Relaxed point defects in Ga12SO17 (Cm)

Each is one defect in a periodic cell, named by the atoms that it adds and removes. Nearby atoms may have rearranged, and its site needn't be the most stable one. Unless it was free, the lattice is the bulk crystal's, which may come from another functional.

O in place of one Ga atom (Ga47O69S4, charge -3), loosely relaxed in r2SCAN:
120
Lattice="1.4017 -9.2278 -5.7632 1.4017 9.2278 -5.7632 12.2777 0 -0.0422" pbc="T T T"
S 5.039 0.006 -11.01
Ga 13.408 0.077 -10.514
Ga 7.532 -1.505 -10.321
Ga 7.494 1.598 -10.327
O 14.556 -1.471 -10.095
O 8.518 0.052 -10.055
O 14.582 1.526 -10.106
Ga 10.46 0.011 -9.673
Ga 10.371 -3.052 -9.601
Ga 4.171 -1.597 -9.648
Ga 4.194 1.629 -9.628
O 6.212 -1.563 -8.964
O 12.367 -3.058 -8.943
O 12.386 -0.077 -8.92
O 6.171 1.57 -8.937
O 12.565 3.108 -8.833
O 10.306 -4.644 -8.363
O 4.101 -3.045 -8.26
O 4.128 -0.003 -8.344
O 10.356 4.83 -8.277
O 10.237 -1.607 -8.21
O 10.293 1.326 -8.226
O 4.092 3.074 -8.231
Ga 12.122 1.575 -7.679
Ga 6.07 -6.139 -7.557
Ga 12.214 -4.602 -7.578
Ga 6.029 -3.049 -7.623
Ga 12.168 -1.538 -7.59
Ga 6.032 0.016 -7.574
Ga 6.053 3.074 -7.593
Ga 12.166 4.578 -7.623
Ga 6.08 6.174 -7.569
O 7.968 -6.171 -7.353
O 7.919 -3.044 -7.301
O 7.957 3.059 -7.298
Ga 8.89 4.636 -7.251
O 7.971 6.232 -7.293
O 1.863 -4.588 -7.2
Ga 8.862 -4.592 -7.201
O 1.809 -1.596 -7.241
Ga 2.688 -0.013 -7.181
O 7.933 -0.002 -7.227
O 1.778 1.54 -7.228
O 1.835 4.634 -7.17
Ga 8.969 1.527 -6.968
Ga 2.827 -6.123 -6.879
Ga 2.829 -3.068 -6.856
Ga 8.906 -1.529 -6.894
Ga 2.737 3.067 -6.891
Ga 2.82 6.14 -6.879
Ga 9.124 -7.57 -6.67
O 5.643 -4.566 -6.458
O 5.699 -7.644 -6.406
O 12.018 -6.16 -6.445
O 11.874 -3.057 -6.411
O 5.752 -1.554 -6.416
O 11.849 -0.02 -6.417
O 5.765 1.577 -6.396
O 11.875 3.036 -6.41
O 5.7 4.622 -6.416
O 11.97 6.189 -6.437
O 5.793 7.685 -6.384
O 10.075 -8.601 -5.417
S 9.831 -4.764 -5.251
S 9.798 4.58 -5.268
O 9.511 -6.325 -5.16
S 3.696 0.01 -5.247
O 3.224 -6.105 -5.077
O 3.288 -3.107 -5.068
O 9.306 -1.57 -5.092
O 9.314 1.459 -5.129
O 3.233 3.13 -5.1
O 3.21 6.136 -5.079
O 9.253 7.585 -5.027
Ga 12.295 0.009 -4.661
Ga 12.193 -6.12 -4.582
Ga 6.052 -4.613 -4.636
Ga 12.276 -3.061 -4.604
Ga 6.085 -1.527 -4.585
Ga 6.105 1.53 -4.566
Ga 12.247 3.085 -4.615
Ga 6.092 4.602 -4.615
Ga 12.222 6.171 -4.602
O 13.308 -1.526 -4.374
O 13.284 1.55 -4.351
O 6.965 -6.097 -4.327
O 13.271 -4.587 -4.302
O 7.057 -3.078 -4.308
O 7.102 3.079 -4.315
O 13.229 4.628 -4.278
O 7.057 6.129 -4.256
O 7.086 -0.006 -4.24
Ga 2.879 -4.602 -3.889
Ga 9.02 -0.022 -3.917
Ga 9.009 2.944 -3.892
Ga 2.865 4.619 -3.924
Ga 8.956 -3.052 -3.839
Ga 2.896 -1.604 -3.828
Ga 2.887 1.641 -3.85
O 10.954 0.007 -3.359
O 10.968 -2.981 -3.279
O 4.775 4.632 -3.265
O 4.76 -4.591 -3.217
O 4.836 -1.562 -3.162
O 4.816 1.617 -3.186
O 10.984 3.028 -3.227
O 2.771 0.012 -2.569
O 2.751 -3.072 -2.461
O 8.869 -1.465 -2.459
O 8.906 1.556 -2.479
O 2.737 3.118 -2.489
Ga 10.83 -1.576 -1.906
Ga 10.836 1.56 -1.893
Ga 4.696 0.045 -1.761
O 0.49 -1.616 -1.667
O 0.489 1.625 -1.641
Ga 1.273 0.003 -1.425
O 6.589 0.134 -1.382
Ga 7.545 -1.429 -1.071
O 10.873 -0.021 -0.82

O in place of one Ga atom (Ga47O69S4, charge -5), loosely relaxed in r2SCAN:
120
Lattice="1.4017 -9.2278 -5.7632 1.4017 9.2278 -5.7632 12.2777 0 -0.0422" pbc="T T T"
S 5.044 0.013 -11.022
Ga 13.484 0.129 -10.527
Ga 7.483 -1.498 -10.296
Ga 7.882 1.705 -10.254
O 14.583 -1.457 -10.094
O 14.624 1.579 -10.108
Ga 10.486 0.341 -9.859
O 8.411 -0.059 -9.758
Ga 10.401 -2.94 -9.698
Ga 4.238 1.656 -9.658
Ga 4.192 -1.593 -9.627
O 12.374 -3.03 -9.023
O 12.329 -0.051 -8.959
O 6.158 -1.599 -8.947
O 6.23 1.6 -8.943
O 12.511 3.062 -8.812
O 10.33 -4.622 -8.408
O 4.144 0.016 -8.345
O 10.404 4.954 -8.253
O 4.106 -3.066 -8.236
O 10.26 -1.699 -8.181
O 4.084 3.07 -8.233
O 10.266 1.365 -8.142
Ga 12.216 -4.572 -7.652
Ga 8.797 4.396 -7.694
Ga 6.046 -3.063 -7.596
Ga 12.146 -1.506 -7.644
Ga 6.044 0.029 -7.6
Ga 12.113 1.565 -7.644
Ga 6.015 3.04 -7.587
Ga 12.169 4.569 -7.623
Ga 6.045 6.152 -7.575
Ga 6.132 -6.154 -7.539
O 8.028 -6.174 -7.408
O 7.941 6.083 -7.399
O 1.875 -4.57 -7.26
O 7.935 -3.1 -7.286
O 1.814 -1.559 -7.299
Ga 2.715 0.003 -7.178
O 1.782 1.539 -7.22
O 1.842 4.607 -7.168
Ga 8.967 -4.629 -7.142
O 7.898 -0.057 -7.097
O 7.864 2.949 -7.064
Ga 2.826 -6.092 -6.883
Ga 2.795 -3.04 -6.861
Ga 8.927 -1.58 -6.908
Ga 8.946 1.453 -6.885
Ga 2.751 3.051 -6.877
Ga 2.807 6.122 -6.86
Ga 9.072 -7.691 -6.719
O 12.048 -6.114 -6.524
O 11.987 -3.041 -6.478
O 12.042 6.2 -6.452
O 5.689 -4.595 -6.419
O 5.708 -1.561 -6.421
O 11.864 -0.011 -6.421
O 5.669 1.554 -6.381
O 11.877 3.049 -6.397
O 5.643 4.61 -6.408
O 5.805 7.671 -6.377
O 5.774 -7.594 -6.309
O 10.551 -8.104 -5.395
S 9.67 4.657 -5.418
S 9.806 -4.771 -5.191
S 3.667 -0.004 -5.214
O 8.263 -7.515 -5.083
O 3.236 -6.072 -5.092
O 3.232 -3.103 -5.072
O 9.339 -1.502 -5.099
O 9.359 1.474 -5.083
O 3.233 3.111 -5.076
O 3.208 6.13 -5.065
O 9.299 7.81 -5.12
Ga 12 -6.192 -4.66
Ga 12.248 -3.107 -4.662
Ga 12.298 -0.001 -4.663
Ga 5.988 -4.484 -4.604
Ga 6.049 -1.47 -4.59
Ga 6.082 1.553 -4.566
Ga 12.255 3.095 -4.617
Ga 6.127 4.62 -4.624
Ga 12.251 6.182 -4.629
O 13.291 -1.549 -4.406
O 13.288 1.551 -4.368
O 13.197 -4.652 -4.319
O 7.079 -2.991 -4.347
O 7.077 0.03 -4.261
O 7.091 3.08 -4.309
O 13.252 4.631 -4.286
O 7.069 6.164 -4.295
Ga 9.032 3.032 -3.954
Ga 2.791 -4.604 -3.901
Ga 9.049 -3.036 -3.942
Ga 9.013 0.004 -3.889
Ga 2.887 4.612 -3.896
O 6.908 -5.779 -3.773
Ga 2.851 -1.6 -3.785
Ga 2.871 1.626 -3.795
O 10.973 0.011 -3.361
O 11.009 -2.963 -3.287
O 10.972 3.047 -3.276
O 4.796 4.635 -3.259
O 4.663 -4.546 -3.225
O 4.799 -1.568 -3.163
O 4.814 1.6 -3.151
O 2.716 -3.073 -2.453
O 8.906 -1.451 -2.467
O 2.735 0.033 -2.514
O 8.909 1.545 -2.493
O 2.77 3.127 -2.463
Ga 10.867 -1.578 -1.938
Ga 10.816 1.577 -1.891
O 0.533 -1.648 -1.723
Ga 4.681 0.057 -1.699
O 0.496 1.68 -1.695
O 6.61 -0.007 -1.503
Ga 1.152 0.017 -1.363
Ga 7.505 -1.604 -1.175
O 11.091 -0.038 -0.851

O in place of one Ga atom (Ga47O69S4, charge +4, atomic moments summing to 0.8 μB), loosely relaxed in r2SCAN:
120
Lattice="1.4017 -9.2278 -5.7632 1.4017 9.2278 -5.7632 12.2777 0 -0.0422" pbc="T T T"
S 5.13 -0.006 -11.051
Ga 7.514 -1.539 -10.372
Ga 13.67 0.008 -10.391
Ga 7.595 1.595 -10.408
O 14.653 1.548 -10.051
O 8.475 0.013 -10.006
O 14.551 -1.556 -9.943
Ga 10.406 -2.987 -9.682
Ga 10.398 0.032 -9.737
Ga 4.164 -1.572 -9.582
Ga 4.252 1.615 -9.61
Ga 10.487 2.958 -9.611
O 12.311 0.013 -9.057
O 12.377 3.064 -9.064
O 6.346 1.697 -8.969
O 12.316 -3.039 -8.93
O 6.253 -1.64 -8.942
O 10.263 -4.634 -8.467
O 4.31 0.043 -8.458
O 10.344 4.622 -8.511
O 10.256 1.531 -8.294
O 10.234 -1.558 -8.235
O 4.211 3.084 -8.246
O 4.036 -2.972 -8.145
Ga 6.165 0.039 -7.979
Ga 6.121 3.264 -7.813
Ga 12.217 -4.711 -7.688
Ga 5.954 -3.16 -7.732
Ga 12.142 -1.398 -7.717
Ga 12.294 4.639 -7.651
Ga 6.011 -6.139 -7.597
Ga 12.247 1.555 -7.622
Ga 6.062 6.191 -7.573
O 7.924 -6.164 -7.388
Ga 8.752 -4.549 -7.416
O 1.846 1.534 -7.383
O 7.983 6.214 -7.397
O 7.808 -2.983 -7.274
O 7.943 3.076 -7.309
Ga 8.926 4.644 -7.292
O 1.807 -4.649 -7.219
O 7.884 0.042 -7.192
O 1.904 4.582 -7.223
Ga 2.773 -6.158 -6.868
Ga 8.884 -1.503 -6.913
Ga 8.953 1.553 -6.935
Ga 2.831 3.003 -6.926
Ga 2.635 -3.013 -6.832
Ga 2.806 6.133 -6.844
O 11.908 -6.224 -6.46
O 5.678 -4.582 -6.462
O 13.262 -2.25 -6.548
O 11.778 0.063 -6.46
O 11.927 3.079 -6.501
O 5.717 4.611 -6.483
O 11.957 6.175 -6.478
O 5.775 -7.647 -6.442
O 5.796 7.696 -6.429
O 5.512 -1.293 -6.184
O 5.332 1.124 -6.233
O 11.245 -3.689 -6.081
O 3.184 -0.349 -6.067
S 4.551 -0.145 -5.616
S 9.89 -4.444 -5.51
S 9.865 4.643 -5.334
O 9.39 1.516 -5.154
O 9.362 -7.681 -5.139
O 3.253 -6.122 -5.085
O 3.261 -3.042 -5.063
O 9.396 -1.452 -5.146
O 3.264 3.043 -5.112
O 9.346 7.748 -5.109
O 3.212 6.135 -5.033
Ga 12.299 -6.125 -4.651
Ga 6.165 -4.575 -4.694
Ga 12.438 -2.977 -4.715
Ga 12.283 0.031 -4.69
Ga 12.238 3.089 -4.672
Ga 6.079 4.615 -4.685
Ga 12.181 6.131 -4.629
O 7.217 -6.076 -4.403
O 7.226 -3.088 -4.385
Ga 6.185 1.543 -4.408
O 13.303 1.558 -4.438
O 7.113 3.088 -4.423
O 13.291 -4.582 -4.336
Ga 6.286 -1.558 -4.307
O 13.216 4.617 -4.305
O 7.089 6.127 -4.307
O 7.185 0.023 -4.222
O 1 -1.428 -4.083
Ga 2.897 -4.601 -3.96
Ga 9.052 2.991 -3.951
Ga 2.823 4.6 -3.979
Ga 9.14 -2.926 -3.897
Ga 9.115 0.035 -3.946
Ga 2.849 -1.685 -3.779
Ga 2.814 1.718 -3.795
O 4.851 -4.534 -3.337
O 11.042 -3.017 -3.303
O 10.98 0.019 -3.29
O 10.973 3.01 -3.263
O 4.761 4.603 -3.303
O 4.803 -1.556 -3.198
O 4.761 1.575 -3.234
O 2.797 0.027 -2.765
O 8.902 -1.521 -2.516
O 8.878 1.555 -2.539
O 2.709 3.126 -2.475
O 2.753 -3.09 -2.436
Ga 10.841 -1.535 -1.863
Ga 10.811 1.504 -1.86
Ga 4.69 0.025 -1.808
O 0.453 1.547 -1.598
O 0.442 -1.567 -1.454
Ga 1.377 -0.015 -1.493
O 6.596 0.03 -1.496
Ga 7.578 -1.508 -1.153
Ga 7.571 1.581 -1.18
O 10.467 -0.01 -0.673

O in place of one Ga atom (Ga47O69S4, charge -2, atomic moments summing to 0.8 μB), loosely relaxed in r2SCAN:
120
Lattice="1.4017 -9.2278 -5.7632 1.4017 9.2278 -5.7632 12.2777 0 -0.0422" pbc="T T T"
S 5.088 -0.001 -10.999
Ga 13.476 0.051 -10.469
Ga 7.531 -1.507 -10.331
Ga 7.449 1.557 -10.346
O 14.592 -1.486 -10.105
O 8.52 0.049 -10.068
O 14.62 1.513 -10.121
Ga 10.448 0.094 -9.684
Ga 10.413 -2.999 -9.64
Ga 4.202 -1.608 -9.639
Ga 4.227 1.619 -9.621
O 6.231 -1.579 -8.957
O 12.38 -0.074 -8.95
O 12.383 -3.056 -8.945
O 6.172 1.548 -8.914
O 12.552 3.104 -8.869
O 10.324 -4.63 -8.395
O 4.128 -0.026 -8.35
O 4.113 -3.064 -8.258
O 10.371 4.849 -8.311
O 10.251 -1.603 -8.228
O 10.304 1.332 -8.203
O 4.101 3.072 -8.238
Ga 12.141 1.573 -7.673
Ga 6.072 -6.156 -7.569
Ga 12.224 -4.613 -7.601
Ga 6.042 -3.063 -7.621
Ga 12.157 -1.546 -7.589
Ga 6.043 0.005 -7.573
Ga 6.06 3.066 -7.589
Ga 12.181 4.57 -7.637
Ga 6.071 6.157 -7.576
O 7.991 -6.214 -7.314
Ga 8.884 -4.624 -7.263
O 7.942 -3.071 -7.304
O 1.793 1.543 -7.254
O 7.962 3.042 -7.29
Ga 8.912 4.597 -7.282
O 7.971 6.182 -7.306
O 1.854 -4.611 -7.193
O 1.798 -1.611 -7.242
Ga 2.687 -0.025 -7.186
O 7.946 -0.014 -7.23
O 1.844 4.636 -7.182
Ga 8.968 1.514 -6.961
Ga 2.826 -6.143 -6.875
Ga 2.825 -3.085 -6.868
Ga 8.916 -1.544 -6.907
Ga 2.754 3.071 -6.894
Ga 2.813 6.153 -6.875
O 5.669 -4.584 -6.466
O 5.728 -7.668 -6.433
O 11.918 -6.15 -6.418
O 11.829 -3.099 -6.394
O 5.766 -1.567 -6.42
O 11.878 -0.026 -6.417
O 5.767 1.574 -6.396
O 11.888 3.032 -6.417
O 5.696 4.61 -6.418
O 11.977 6.184 -6.448
O 5.796 7.669 -6.398
O 9.964 -8.246 -5.32
S 3.7 0.001 -5.258
S 9.821 4.606 -5.286
S 9.724 -4.748 -5.223
O 3.242 -6.114 -5.075
O 3.283 -3.122 -5.078
O 9.326 -1.549 -5.103
O 9.353 1.476 -5.136
O 3.237 3.126 -5.102
O 3.228 6.129 -5.077
O 9.335 7.682 -5.064
O 9.093 -6.092 -4.84
Ga 12.245 -6.14 -4.572
Ga 6.036 -4.594 -4.641
Ga 12.293 -3.051 -4.601
Ga 6.101 -1.525 -4.593
Ga 12.292 0.013 -4.648
Ga 6.118 1.541 -4.577
Ga 12.247 3.085 -4.612
Ga 6.11 4.617 -4.625
Ga 12.235 6.165 -4.616
O 6.859 -6.118 -4.27
O 13.275 -4.591 -4.308
O 7.086 -3.08 -4.326
O 13.311 -1.52 -4.345
O 7.101 0.002 -4.264
O 13.282 1.553 -4.32
O 7.117 3.09 -4.302
O 13.237 4.624 -4.28
O 7.096 6.147 -4.286
Ga 2.882 -4.613 -3.884
Ga 2.911 -1.621 -3.854
Ga 9.031 -0.001 -3.933
Ga 2.899 1.64 -3.867
Ga 9.03 2.964 -3.919
Ga 2.873 4.617 -3.922
Ga 8.975 -2.963 -3.798
O 10.987 -2.962 -3.277
O 10.957 0.007 -3.331
O 4.8 4.616 -3.263
O 4.755 -4.576 -3.214
O 4.844 -1.577 -3.177
O 4.833 1.612 -3.197
O 10.992 3.026 -3.205
O 2.79 0.013 -2.586
O 2.738 -3.062 -2.465
O 8.864 -1.463 -2.479
O 8.892 1.552 -2.512
O 2.734 3.102 -2.485
Ga 10.839 -1.562 -1.886
Ga 10.806 1.553 -1.854
Ga 4.688 0.015 -1.791
O 0.474 -1.571 -1.587
O 0.447 1.591 -1.55
Ga 1.343 0.013 -1.427
O 6.584 0.047 -1.445
Ga 7.534 -1.507 -1.101
Ga 7.645 1.547 -1.026
O 10.656 -0.028 -0.78

O in place of one Ga atom (Ga47O69S4, charge -4, atomic moments summing to 0.8 μB), loosely relaxed in r2SCAN:
120
Lattice="1.4017 -9.2278 -5.7632 1.4017 9.2278 -5.7632 12.2777 0 -0.0422" pbc="T T T"
S 5.048 0.006 -11.033
Ga 13.471 0.107 -10.539
Ga 7.529 -1.464 -10.293
Ga 7.872 1.771 -10.253
O 14.573 -1.465 -10.094
O 14.64 1.548 -10.113
O 8.498 0.017 -9.878
Ga 10.512 0.366 -9.884
Ga 10.404 -2.948 -9.687
Ga 4.266 1.644 -9.656
Ga 4.193 -1.588 -9.639
O 12.375 -3.042 -8.988
O 6.198 -1.574 -8.954
O 12.347 -0.049 -8.951
O 6.248 1.601 -8.951
O 12.52 3.063 -8.847
O 10.326 -4.631 -8.378
O 4.147 0.005 -8.347
O 10.401 4.925 -8.265
O 4.111 -3.05 -8.239
O 10.255 -1.696 -8.183
O 10.285 1.381 -8.174
O 4.092 3.062 -8.234
Ga 12.129 1.553 -7.655
Ga 8.79 4.409 -7.661
Ga 12.211 -4.587 -7.63
Ga 6.048 -3.055 -7.605
Ga 12.126 -1.521 -7.632
Ga 6.051 0.028 -7.595
Ga 6.024 3.042 -7.578
Ga 12.173 4.556 -7.624
Ga 6.044 6.162 -7.556
Ga 6.108 -6.152 -7.548
O 8.005 -6.207 -7.48
O 7.944 6.089 -7.381
O 7.937 -3.109 -7.281
O 1.785 -1.582 -7.264
Ga 8.914 -4.662 -7.188
O 1.86 -4.567 -7.22
O 7.924 -0.055 -7.153
Ga 2.705 -0.019 -7.186
O 1.788 1.531 -7.227
O 1.844 4.598 -7.183
O 7.876 2.942 -7.061
Ga 2.831 -6.091 -6.876
Ga 2.812 -3.044 -6.855
Ga 8.925 -1.586 -6.913
Ga 8.969 1.452 -6.902
Ga 2.76 3.043 -6.874
Ga 2.792 6.123 -6.865
O 12.004 -6.119 -6.468
O 12.042 6.194 -6.467
O 5.693 -4.589 -6.421
O 11.86 -3.088 -6.421
O 5.731 -1.554 -6.424
O 11.845 -0.02 -6.422
O 5.682 1.552 -6.383
O 11.885 3.039 -6.408
O 5.648 4.613 -6.403
O 5.817 7.683 -6.366
O 5.786 -7.581 -6.301
O 10.463 -8.258 -5.444
S 9.694 4.648 -5.4
S 9.622 -4.949 -5.155
S 3.672 -0.001 -5.224
O 8.308 -7.311 -5.088
O 3.238 -6.071 -5.083
O 3.258 -3.099 -5.065
O 9.323 -1.541 -5.104
O 9.378 1.464 -5.097
O 3.23 3.111 -5.075
O 3.197 6.133 -5.07
O 9.298 7.778 -5.106
Ga 12.295 0.011 -4.668
Ga 12.143 -6.17 -4.608
Ga 5.962 -4.455 -4.604
Ga 12.301 -3.06 -4.635
Ga 6.045 -1.447 -4.59
Ga 6.085 1.568 -4.562
Ga 12.244 3.099 -4.617
Ga 6.124 4.636 -4.619
Ga 12.236 6.177 -4.629
O 13.318 -1.522 -4.412
O 13.279 1.557 -4.361
O 13.229 -4.617 -4.305
O 7.063 -2.976 -4.334
O 7.086 0.043 -4.255
O 7.101 3.094 -4.328
O 13.242 4.632 -4.28
O 7.076 6.175 -4.282
Ga 9.035 3.018 -3.956
Ga 2.824 -4.597 -3.883
Ga 9.002 -3.03 -3.914
Ga 9.023 -0.004 -3.908
Ga 2.882 4.616 -3.906
O 6.886 -5.738 -3.755
Ga 2.878 -1.587 -3.777
Ga 2.866 1.625 -3.799
O 10.968 -0.014 -3.368
O 10.977 -3 -3.341
O 4.79 4.646 -3.26
O 4.663 -4.535 -3.208
O 4.804 1.593 -3.155
O 10.974 3.046 -3.249
O 4.809 -1.552 -3.149
O 8.897 -1.462 -2.471
O 2.73 0.04 -2.512
O 8.917 1.545 -2.505
O 2.763 3.133 -2.463
O 2.719 -3.059 -2.444
Ga 10.854 -1.583 -1.957
Ga 10.815 1.581 -1.875
O 0.515 -1.655 -1.751
Ga 4.675 0.063 -1.696
O 0.487 1.684 -1.674
O 6.606 0 -1.457
Ga 1.141 0.011 -1.37
Ga 7.51 -1.602 -1.155
Ga 7.666 1.523 -0.999
O 11.09 -0.04 -0.858

S in place of one Ga atom (Ga47O68S5, charge +3), loosely relaxed in r2SCAN:
120
Lattice="1.4017 -9.2278 -5.7632 1.4017 9.2278 -5.7632 12.2777 0 -0.0422" pbc="T T T"
S 5.032 0.001 -10.95
Ga 7.479 -1.534 -10.359
Ga 13.675 0.001 -10.396
Ga 7.479 1.535 -10.359
O 14.657 -1.548 -10.037
O 8.462 0.001 -10.039
O 14.657 1.549 -10.037
Ga 10.378 0.001 -9.751
Ga 4.272 -1.743 -9.732
Ga 4.272 1.744 -9.734
O 12.399 -2.956 -8.968
O 12.335 0.001 -9.034
O 12.399 2.957 -8.968
O 6.165 -1.545 -8.939
O 6.165 1.547 -8.939
O 10.336 -4.583 -8.386
O 10.337 4.584 -8.386
O 4.117 -3.047 -8.259
O 10.227 -1.536 -8.298
O 10.227 1.538 -8.299
O 4.118 3.048 -8.26
O 3.916 -0.001 -8.104
Ga 12.074 -1.499 -7.662
Ga 12.074 1.5 -7.662
Ga 6.037 -6.137 -7.578
Ga 12.209 -4.586 -7.601
Ga 6.057 -3.064 -7.583
Ga 6.058 3.065 -7.583
Ga 12.21 4.587 -7.601
Ga 6.037 6.138 -7.578
Ga 6.211 0.001 -7.523
O 7.937 -6.175 -7.34
O 1.853 -4.554 -7.26
O 7.953 -3.056 -7.324
O 7.953 3.058 -7.324
O 1.854 4.555 -7.259
O 7.936 6.176 -7.34
Ga 8.886 -4.622 -7.224
O 2.016 -1.238 -7.238
O 8.049 0.001 -7.228
O 2.017 1.238 -7.239
Ga 8.886 4.623 -7.225
S 2.849 0 -7.074
Ga 2.764 -6.12 -6.922
Ga 2.874 -3.096 -6.88
Ga 8.954 -1.564 -6.895
Ga 8.954 1.566 -6.895
Ga 2.879 3.099 -6.879
Ga 2.764 6.122 -6.921
O 12.049 -2.978 -6.464
O 11.865 0.001 -6.463
O 12.047 2.98 -6.463
O 5.732 -7.665 -6.432
O 11.984 -6.158 -6.448
O 5.676 -4.588 -6.427
O 5.785 -1.536 -6.401
O 5.784 1.537 -6.401
O 5.675 4.589 -6.427
O 11.984 6.159 -6.448
O 5.732 7.666 -6.432
S 9.877 -4.615 -5.287
S 3.682 0.001 -5.329
S 9.877 4.616 -5.287
O 9.359 -7.732 -5.136
O 3.254 -6.046 -5.143
O 3.22 -3.056 -5.101
O 9.404 -1.502 -5.112
O 9.404 1.503 -5.112
O 3.221 3.057 -5.101
O 3.254 6.048 -5.143
O 9.359 7.734 -5.136
Ga 12.239 -6.133 -4.619
Ga 6.105 -4.611 -4.626
Ga 12.243 -3.07 -4.615
Ga 6.152 -1.552 -4.565
Ga 12.233 0.001 -4.64
Ga 6.152 1.554 -4.566
Ga 12.243 3.071 -4.615
Ga 6.105 4.612 -4.625
Ga 12.239 6.134 -4.619
O 13.268 -1.517 -4.361
O 13.269 1.518 -4.361
O 7.089 -6.153 -4.325
O 13.252 -4.602 -4.305
O 7.136 -3.097 -4.306
O 7.119 0.001 -4.271
O 7.136 3.098 -4.307
O 13.252 4.603 -4.305
O 7.089 6.154 -4.325
Ga 9 -6.242 -3.929
Ga 2.878 -4.583 -3.936
Ga 9.043 -2.99 -3.889
Ga 9.035 0.001 -3.939
Ga 9.043 2.99 -3.888
Ga 2.877 4.585 -3.935
Ga 9 6.244 -3.928
Ga 2.826 -1.667 -3.796
Ga 2.827 1.668 -3.796
O 4.773 -4.615 -3.267
O 4.777 -1.553 -3.256
O 10.944 0.001 -3.27
O 4.777 1.554 -3.256
O 4.773 4.617 -3.267
O 10.984 -3.027 -3.215
O 10.984 3.028 -3.215
O 2.753 0.001 -2.639
O 2.718 -3.106 -2.483
O 8.873 -1.541 -2.5
O 8.873 1.541 -2.5
O 2.718 3.107 -2.483
Ga 10.792 -1.541 -1.847
Ga 4.663 0.001 -1.811
Ga 10.792 1.542 -1.847
O 0.435 -1.569 -1.55
O 6.557 0.001 -1.497
O 0.435 1.571 -1.549
Ga 1.333 0.001 -1.423
Ga 7.522 -1.536 -1.17
Ga 7.522 1.537 -1.169
O 10.491 0 -0.671

S in place of one Ga atom (Ga47O68S5, charge +1), loosely relaxed in r2SCAN:
120
Lattice="1.4017 -9.2278 -5.7632 1.4017 9.2278 -5.7632 12.2777 0 -0.0422" pbc="T T T"
S 5.059 0 -10.962
Ga 7.467 -1.519 -10.353
Ga 13.664 0.001 -10.408
Ga 7.467 1.52 -10.353
O 14.655 -1.545 -10.094
O 14.656 1.547 -10.094
O 8.476 0.001 -10.024
Ga 10.411 -2.973 -9.652
Ga 4.253 -1.696 -9.656
Ga 10.411 0 -9.707
Ga 4.254 1.697 -9.657
Ga 10.41 2.974 -9.653
O 12.339 0.001 -9.054
O 12.38 -3.014 -8.975
O 12.38 3.014 -8.975
O 6.169 -1.542 -8.923
O 6.17 1.543 -8.923
O 10.318 -4.602 -8.378
O 10.319 4.603 -8.377
O 4.163 -3.117 -8.261
O 10.286 -1.525 -8.264
O 10.285 1.526 -8.264
O 4.163 3.119 -8.261
O 3.907 0.004 -8.191
Ga 6.042 -6.154 -7.6
Ga 12.209 -4.616 -7.58
Ga 6.067 -3.071 -7.582
Ga 12.244 -1.555 -7.629
Ga 12.239 1.555 -7.63
Ga 6.067 3.072 -7.582
Ga 12.21 4.617 -7.58
Ga 6.042 6.155 -7.6
Ga 6.109 0.001 -7.498
S 2.471 0.007 -7.4
O 7.944 -6.187 -7.343
O 7.963 -3.042 -7.319
O 1.959 -1.709 -7.259
O 1.964 1.709 -7.26
O 7.963 3.043 -7.318
O 7.944 6.187 -7.343
O 1.852 -4.66 -7.224
Ga 8.876 -4.621 -7.217
O 8.003 0 -7.223
Ga 8.877 4.622 -7.217
O 1.853 4.661 -7.224
Ga 2.804 -6.19 -6.899
Ga 2.904 -3.205 -6.859
Ga 8.968 -1.542 -6.91
Ga 8.967 1.543 -6.909
Ga 2.908 3.208 -6.858
Ga 2.804 6.191 -6.899
O 11.988 0.001 -6.468
O 5.758 -7.675 -6.438
O 11.927 -6.185 -6.438
O 5.703 -4.61 -6.423
O 11.946 -3.043 -6.439
O 5.761 -1.553 -6.393
O 5.761 1.555 -6.393
O 11.95 3.043 -6.439
O 5.702 4.611 -6.423
O 11.928 6.186 -6.438
O 5.758 7.676 -6.438
S 3.396 0 -5.515
S 9.834 -4.627 -5.274
S 9.835 4.628 -5.273
O 9.358 -7.735 -5.122
O 3.274 -6.098 -5.112
O 3.305 -3.148 -5.073
O 9.399 -1.498 -5.117
O 9.399 1.498 -5.116
O 3.305 3.149 -5.072
O 3.273 6.1 -5.112
O 9.358 7.736 -5.122
Ga 12.237 -6.137 -4.613
Ga 6.118 -4.622 -4.621
Ga 12.235 -3.092 -4.607
Ga 6.148 -1.548 -4.58
Ga 12.282 0.001 -4.637
Ga 6.148 1.549 -4.58
Ga 12.236 3.093 -4.606
Ga 6.118 4.623 -4.621
Ga 12.238 6.138 -4.613
O 7.092 -6.173 -4.309
O 13.258 -4.615 -4.301
O 7.135 -3.094 -4.314
O 13.248 -1.554 -4.313
O 7.121 0.001 -4.281
O 13.248 1.555 -4.314
O 7.135 3.095 -4.315
O 13.258 4.616 -4.3
O 7.092 6.174 -4.309
Ga 2.897 -4.615 -3.91
Ga 9.037 -2.988 -3.889
Ga 2.862 -1.657 -3.906
Ga 9.039 0 -3.945
Ga 2.862 1.658 -3.905
Ga 9.037 2.989 -3.889
Ga 2.897 4.616 -3.91
O 4.788 -1.541 -3.278
O 10.951 0.001 -3.284
O 4.788 1.542 -3.277
O 4.821 -4.613 -3.244
O 10.969 -3.021 -3.209
O 10.969 3.022 -3.209
O 4.82 4.615 -3.244
O 2.771 0 -2.668
O 2.736 -3.071 -2.487
O 8.866 -1.532 -2.506
O 8.865 1.533 -2.507
O 2.736 3.072 -2.487
Ga 10.79 -1.532 -1.85
Ga 10.79 1.533 -1.85
Ga 4.66 0 -1.846
O 0.421 -1.537 -1.523
O 6.562 0 -1.503
O 0.421 1.538 -1.523
Ga 1.376 0.001 -1.44
Ga 7.53 -1.531 -1.154
Ga 7.53 1.532 -1.154
O 10.443 0 -0.681
